Relaxed structures: KNa2NiO2

One point defect at a time was put into KNa2NiO2: Na vacancy; K vacancy; Ni vacancy. The perfect cell has 30 atoms. Its lattice was held, and the atoms relaxed.

KNa2NiO2 (I4/mmm), spin-polarized, relaxed in r2SCAN:
{"group": "I4/mmm", "cell": {"a": 4.614, "c": 9.08}, "sites": [["K", "2a", 0, 0, 0], ["Na", "4d", 0, 0.5, 0.25], ["Ni", "2b", 0, 0, 0.5], ["O", "4e", 0, 0, 0.3074]]}

KNa2NiO2 (I4/mmm), spin-polarized, relaxed in r2SCAN+rVV10:
{"group": "I4/mmm", "cell": {"a": 4.591, "c": 9.026}, "sites": [["K", "2a", 0, 0, 0], ["Na", "4d", 0, 0.5, 0.25], ["Ni", "2b", 0, 0, 0.5], ["O", "4e", 0, 0, 0.3065]]}

A neutral Na vacancy in KNa2NiO2 (I4/mmm), 30-atom cell, spin-polarized, relaxed in r2SCAN:
{"group": "I-4", "cell": {"a": 10.318, "c": 9.08}, "sites": [["K", "2b", 0, 0, 0.5], ["K", "8g", 0.09, 0.3361, 0.0395], ["Na", "2d", 0, 0.5, 0.75], ["Na", "8g", 0.0957, 0.7984, 0.752], ["Na", "8g", 0.1068, 0.801, 0.2326], ["Ni", "2a", 0, 0, 0], ["Ni", "8g", 0.1081, 0.2899, 0.5136], ["O", "4e", 0, 0, 0.1891], ["O", "8g", 0.0973, 0.2859, 0.3233], ["O", "8g", 0.103, 0.3016, 0.7047]]}

A neutral Na vacancy in KNa2NiO2 (I4/mmm), 30-atom cell, spin-polarized, relaxed in PBEsol:
{"group": "I-4", "cell": {"a": 10.354, "c": 9.011}, "sites": [["K", "2b", 0, 0, 0.5], ["K", "8g", 0.091, 0.3348, 0.0373], ["Na", "2d", 0, 0.5, 0.75], ["Na", "8g", 0.0954, 0.7993, 0.7534], ["Na", "8g", 0.1063, 0.8027, 0.2325], ["Ni", "2a", 0, 0, 0], ["Ni", "8g", 0.1064, 0.2913, 0.5128], ["O", "4e", 0, 0, 0.1921], ["O", "8g", 0.0983, 0.2861, 0.3221], ["O", "8g", 0.1029, 0.3022, 0.7043]]}

A neutral Na vacancy in KNa2NiO2 (I4/mmm), 30-atom cell, spin-polarized, relaxed in r2SCAN+rVV10:
{"group": "I-4", "cell": {"a": 10.265, "c": 9.026}, "sites": [["K", "2b", 0, 0, 0.5], ["K", "8g", 0.0901, 0.3361, 0.038], ["Na", "2d", 0, 0.5, 0.75], ["Na", "8g", 0.0959, 0.7991, 0.7518], ["Na", "8g", 0.1063, 0.7999, 0.232], ["Ni", "2a", 0, 0, 0], ["Ni", "8g", 0.1081, 0.2899, 0.5151], ["O", "4e", 0, 0, 0.19], ["O", "8g", 0.0964, 0.2866, 0.3238], ["O", "8g", 0.1033, 0.3014, 0.7072]]}

A neutral K vacancy in KNa2NiO2 (I4/mmm), 30-atom cell, spin-polarized, relaxed in r2SCAN:
{"group": "I4/m", "cell": {"a": 10.318, "c": 9.08}, "sites": [["K", "8h", 0.0948, 0.2932, 0.5], ["Na", "4d", 0, 0.5, 0.25], ["Na", "16i", 0.0956, 0.8063, 0.2273], ["Ni", "2b", 0, 0, 0.5], ["Ni", "8h", 0.104, 0.3034, 0], ["O", "4e", 0, 0, 0.312], ["O", "16i", 0.1056, 0.3041, 0.1921]]}

A neutral K vacancy in KNa2NiO2 (I4/mmm), 30-atom cell, spin-polarized, relaxed in PBEsol:
{"group": "I4/m", "cell": {"a": 10.354, "c": 9.011}, "sites": [["K", "8h", 0.0953, 0.2896, 0.5], ["Na", "4d", 0, 0.5, 0.25], ["Na", "16i", 0.095, 0.8071, 0.2269], ["Ni", "2b", 0, 0, 0.5], ["Ni", "8h", 0.1036, 0.3051, 0], ["O", "4e", 0, 0, 0.3093], ["O", "16i", 0.1057, 0.3049, 0.1923]]}

A neutral K vacancy in KNa2NiO2 (I4/mmm), 30-atom cell, spin-polarized, relaxed in r2SCAN+rVV10:
{"group": "I4/m", "cell": {"a": 10.265, "c": 9.026}, "sites": [["K", "8h", 0.0949, 0.2928, 0.5], ["Na", "4d", 0, 0.5, 0.25], ["Na", "16i", 0.0952, 0.8062, 0.2268], ["Ni", "2b", 0, 0, 0.5], ["Ni", "8h", 0.1042, 0.3037, 0], ["O", "4e", 0, 0, 0.3112], ["O", "16i", 0.1061, 0.3043, 0.193]]}

A neutral Ni vacancy in KNa2NiO2 (I4/mmm), 30-atom cell, spin-polarized, relaxed in r2SCAN:
{"group": "I4/m", "cell": {"a": 10.318, "c": 9.08}, "sites": [["K", "2a", 0, 0, 0], ["K", "8h", 0.0737, 0.2191, 0.5], ["Na", "4d", 0, 0.5, 0.25], ["Na", "16i", 0.0982, 0.7974, 0.2241], ["Ni", "8h", 0.1035, 0.3063, 0], ["O", "4e", 0, 0, 0.3026], ["O", "16i", 0.1059, 0.3039, 0.1904]]}

A neutral Ni vacancy in KNa2NiO2 (I4/mmm), 30-atom cell, spin-polarized, relaxed in PBEsol:
{"group": "I4/m", "cell": {"a": 10.354, "c": 9.011}, "sites": [["K", "2a", 0, 0, 0], ["K", "8h", 0.073, 0.2204, 0.5], ["Na", "4d", 0, 0.5, 0.25], ["Na", "16i", 0.0984, 0.7972, 0.2215], ["Ni", "8h", 0.1059, 0.305, 0], ["O", "4e", 0, 0, 0.3006], ["O", "16i", 0.1064, 0.3041, 0.1914]]}

A neutral Ni vacancy in KNa2NiO2 (I4/mmm), 30-atom cell, spin-polarized, relaxed in r2SCAN+rVV10:
{"group": "I4/m", "cell": {"a": 10.265, "c": 9.026}, "sites": [["K", "2a", 0, 0, 0], ["K", "8h", 0.074, 0.2196, 0.5], ["Na", "4d", 0, 0.5, 0.25], ["Na", "16i", 0.0982, 0.7976, 0.2243], ["Ni", "8h", 0.1031, 0.3065, 0], ["O", "4e", 0, 0, 0.303], ["O", "16i", 0.1058, 0.3038, 0.1914]]}
